Relaxed structures from a DFT study of these cases:
- bulk monoclinic (P21/c) Hf0.5Zr0.5O2; ordered alloy, clamped to the polar phase's lattice in its (001) plane, twofold axis a along the polar phase's long axis
- bulk bcc W; stress-free
- a shorted capacitor of monoclinic (P21/c) Hf0.5Zr0.5O2 (001) between W(110) electrodes; 8 cation planes thick, ordered alloy, clamped to the polar phase's lattice, twofold axis a along the polar phase's long axis, bcc W strained to fit the film, abrupt single-domain model

They can include metastable forms, forms that only their symmetry keeps from distorting, and reference structures, such as a clean host or a free molecule. Many lattices were held, and may come from another functional. Learned potentials proposed many of the starting structures, and made any amorphous part.

A periodic stack of film and electrode (24 Hf, 96 O, 55 W and 24 Zr atoms), relaxed in r2SCAN+rVV10 with its third lattice vector free:
199
Lattice="5.2453 0 0 0.0046 15.1053 0 0.7517 -7.0133 32.5152" pbc="T T T"
Zr 2.69 2.376 0.003
Zr 2.732 12.39 0.003
Zr 2.834 7.426 0.062
O 1.947 9.177 0.341
O 1.663 14.048 0.425
O 1.362 3.851 0.574
O 3.844 0.852 0.99
O 3.943 10.879 1.035
O 3.925 5.886 1.112
O 1.248 6.363 1.341
O 1.158 1.258 1.367
O 1.227 11.366 1.352
O 3.505 3.153 1.955
O 3.525 13.199 1.953
O 3.492 8.167 2.059
Zr 2.37 -0.23 2.306
Zr 2.361 4.811 2.333
Zr 2.416 9.873 2.348
Hf 4.988 2.007 2.719
Hf 5.006 7.01 2.73
Hf 5.013 12.057 2.701
O 0.813 8.749 2.948
O 0.853 13.74 3.024
O 0.868 3.656 3.106
O 3.895 0.445 3.672
O 3.876 5.461 3.722
O 3.911 10.519 3.703
O 1.331 0.936 3.948
O 1.325 5.977 3.945
O 1.347 11.014 3.948
O 4.376 12.801 4.64
O 4.355 2.726 4.66
O 4.417 7.74 4.67
Hf 0.195 -0.581 4.92
Hf 0.206 9.486 4.916
Hf 0.197 4.445 4.952
Zr 2.808 1.584 5.337
Zr 2.827 6.617 5.339
Zr 2.827 11.668 5.338
O 1.745 3.311 5.635
O 1.788 8.369 5.564
O 1.759 13.394 5.599
O 3.958 0.035 6.318
O 3.962 5.064 6.349
O 3.977 10.105 6.319
O 1.224 10.621 6.54
O 1.21 0.553 6.551
O 1.221 5.596 6.553
O 3.411 2.284 7.311
O 3.418 7.327 7.297
O 3.42 12.362 7.296
Zr 2.364 -0.998 7.541
Zr 2.373 9.071 7.532
Zr 2.366 4.03 7.556
Hf 5.005 11.246 7.947
Hf 4.995 1.176 7.957
Hf 4.997 6.209 7.962
O 0.773 2.921 8.212
O 0.784 7.953 8.193
O 0.784 12.991 8.194
O 3.865 -0.363 8.941
O 3.868 9.706 8.935
O 3.865 4.672 8.957
O 1.318 10.224 9.141
O 1.313 0.155 9.157
O 1.314 5.19 9.163
O 4.399 1.905 9.905
O 4.397 6.944 9.905
O 4.408 11.976 9.886
Hf 5.428 -1.384 10.142
Hf 5.43 8.688 10.136
Hf 5.422 3.651 10.151
Zr 2.817 10.867 10.542
Zr 2.815 0.789 10.557
Zr 2.81 5.825 10.567
O 1.762 2.535 10.802
O 1.762 7.569 10.801
O 1.769 12.611 10.788
O 3.966 -0.763 11.547
O 3.96 9.301 11.545
O 3.957 4.275 11.558
O 1.218 9.832 11.75
O 1.218 -0.244 11.78
O 1.203 4.792 11.779
O 3.421 1.502 12.499
O 3.393 6.528 12.533
O 3.434 11.586 12.463
Zr 2.365 -1.793 12.761
Zr 2.352 3.228 12.76
Zr 2.352 8.278 12.758
Hf 4.982 10.45 13.147
Hf 4.98 0.372 13.178
Hf 4.973 5.409 13.183
O 0.763 7.154 13.43
O 0.823 12.169 13.438
O 0.802 2.096 13.457
O 3.83 3.882 14.15
O 3.842 -1.146 14.15
O 3.852 8.919 14.153
O 1.278 -0.655 14.426
O 1.267 4.377 14.395
O 1.301 9.434 14.376
O 4.308 11.239 14.993
O 4.325 1.155 15.074
O 4.361 6.147 15.152
Hf 5.428 -2.216 15.379
Hf 5.409 2.839 15.398
Hf 5.414 7.886 15.369
Zr 2.803 0.02 15.792
Zr 2.759 5.023 15.752
Zr 2.813 10.085 15.765
O 1.68 6.727 16.043
O 1.666 -3.363 16.143
O 1.653 1.696 16.143
O 4.013 -1.47 16.732
O 3.947 3.531 16.743
O 3.924 8.531 16.758
O 1.247 9.009 16.985
O 1.327 -1.061 17.107
O 1.231 4.015 17.063
O 3.812 11.042 17.525
O 3.514 0.846 17.672
O 3.222 5.716 17.762
Zr 2.336 7.469 18.037
Zr 2.477 -2.587 18.093
Zr 2.447 2.505 18.095
Hf 5.013 4.893 18.218
Hf 5.088 -0.272 18.277
Hf 5.012 9.706 18.276
O 5.61 6.806 18.547
O 0.798 1.451 18.734
O 1.332 10.953 18.733
O 3.895 -1.568 19.335
O 3.447 8.75 19.339
O 3.976 3.481 19.384
W 1.628 -4.107 20.734
W 0.88 1.174 20.763
W 5.224 6.624 20.751
W 5.61 3.997 20.905
W 2.774 5.38 20.911
W 4.047 -2.933 20.953
W 1.239 -1.492 20.989
W 3.641 -0.14 21.004
W 3.24 2.47 21.022
W 2.295 8.011 20.975
W 4.536 9.52 21.043
W 1.313 5.995 23.049
W 3.165 -4.961 23.117
W 5.554 -3.594 23.117
W 2.696 -2.24 23.112
W 5.082 -0.834 23.11
W 4.645 1.883 23.122
W 1.772 3.237 23.082
W 4.164 4.65 23.062
W 3.699 7.359 23.077
W 0.818 8.765 23.059
W 2.233 0.521 23.164
W 1.757 -4.298 25.305
W 4.155 -2.913 25.311
W 1.285 -1.541 25.332
W 3.662 -0.159 25.334
W 0.802 1.201 25.347
W 3.199 2.592 25.325
W 5.579 3.946 25.308
W 2.717 5.3 25.29
W 5.115 6.692 25.27
W 2.253 8.052 25.282
W 4.632 9.435 25.281
W 3.216 -4.974 27.501
W 5.602 -3.62 27.499
W 2.745 -2.249 27.499
W 2.214 0.535 27.539
W 4.142 4.654 27.536
W 1.271 6.008 27.493
W 3.683 7.37 27.45
W 0.834 8.725 27.504
W 5.096 -0.871 27.556
W 4.6 1.898 27.566
W 1.752 3.242 27.554
W 4.672 -5.727 29.624
W 1.375 -1.626 29.573
W 3.614 -0.116 29.641
W 2.679 5.424 29.59
W 2.276 8.034 29.61
W 1.864 -4.282 29.658
W 3.134 2.518 29.712
W 5.552 3.897 29.707
W 4.281 -3.11 29.877
W 5.929 1.267 29.859
W 5.04 6.717 29.852
O 1.968 4.381 31.218
O 2.008 -5.641 31.28
O 2.473 -0.867 31.276
O 4.591 -3.073 31.879
O 5.131 6.429 31.881
O 5.553 1.08 32.066
Hf 0.835 -6.952 32.339
Hf 0.911 -1.828 32.339
Hf 0.911 2.989 32.394
